Relaxed structures: AgCdInSe3

In AgCdInSe3, every Cd atom was replaced by Mg, Zn or Hg. Each began in the structure of AgCdInSe3, and the atoms and the lattice relaxed within its symmetry.

AgCdInSe3 (Cm), relaxed in r2SCAN:
{"group": "Cm", "cell": {"a": 14.289, "b": 4.289, "c": 6.157, "beta": 115.46}, "sites": [["Ag", "2a", 0.4996, 0.5, 0.0036], ["Cd", "2a", 0.3342, 0, 0.3416], ["In", "2a", 0.1627, 0.5, 0.6843], ["Se", "2a", 0.1653, 0, 0.4319], ["Se", "2a", 0.3306, 0.5, 0.0842], ["Se", "2a", 0.4991, 0, 0.7554]]}

AgCdInSe3 (Cm), relaxed in PBEsol:
{"group": "Cm", "cell": {"a": 14.15, "b": 4.266, "c": 6.076, "beta": 115.37}, "sites": [["Ag", "2a", 0.4995, 0.5, 0.0011], ["Cd", "2a", 0.334, 0, 0.3421], ["In", "2a", 0.1629, 0.5, 0.6847], ["Se", "2a", 0.1634, 0, 0.4258], ["Se", "2a", 0.3333, 0.5, 0.0868], ["Se", "2a", 0.4984, 0, 0.7606]]}

AgZnInSe3 (Cm), relaxed in r2SCAN:
{"group": "Cm", "cell": {"a": 13.93, "b": 4.157, "c": 6.016, "beta": 115.58}, "sites": [["Ag", "2a", 0.0048, 0, 0.016], ["In", "2a", 0.335, 0, 0.3537], ["Se", "2a", 0.0084, 0.5, 0.7494], ["Se", "2a", 0.1706, 0, 0.4531], ["Se", "2a", 0.3254, 0.5, 0.0754], ["Zn", "2a", 0.1642, 0.5, 0.6706]]}

AgHgInSe3 (Cm), relaxed in PBEsol:
{"group": "Cm", "cell": {"a": 14.185, "b": 4.278, "c": 6.093, "beta": 115.34}, "sites": [["Ag", "2a", 0.4999, 0.5, 0.0025], ["Hg", "2a", 0.3356, 0, 0.3433], ["In", "2a", 0.162, 0.5, 0.683], ["Se", "2a", 0.1622, 0, 0.4251], ["Se", "2a", 0.333, 0.5, 0.0823], ["Se", "2a", 0.4987, 0, 0.7648]]}

AgZnInSe3 (Cm), held on the lattice of AgCdInSe3, relaxed in r2SCAN:
{"group": "Cm", "cell": {"a": 14.29, "b": 4.289, "c": 6.156, "beta": 115.46}, "sites": [["Ag", "2a", 0.4942, 0.5, 0.9998], ["In", "2a", 0.1657, 0.5, 0.6855], ["Se", "2a", 0.175, 0, 0.4301], ["Se", "2a", 0.3283, 0.5, 0.1117], ["Se", "2a", 0.4926, 0, 0.7299], ["Zn", "2a", 0.3358, 0, 0.3442]]}

AgZnInSe3 (Cm), held on the lattice of AgCdInSe3, relaxed in PBEsol:
{"group": "Cm", "cell": {"a": 14.15, "b": 4.266, "c": 6.076, "beta": 115.37}, "sites": [["Ag", "2a", 0.4947, 0.5, 0.9991], ["In", "2a", 0.1656, 0.5, 0.6853], ["Se", "2a", 0.1725, 0, 0.4222], ["Se", "2a", 0.3314, 0.5, 0.113], ["Se", "2a", 0.4918, 0, 0.7371], ["Zn", "2a", 0.3356, 0, 0.3444]]}
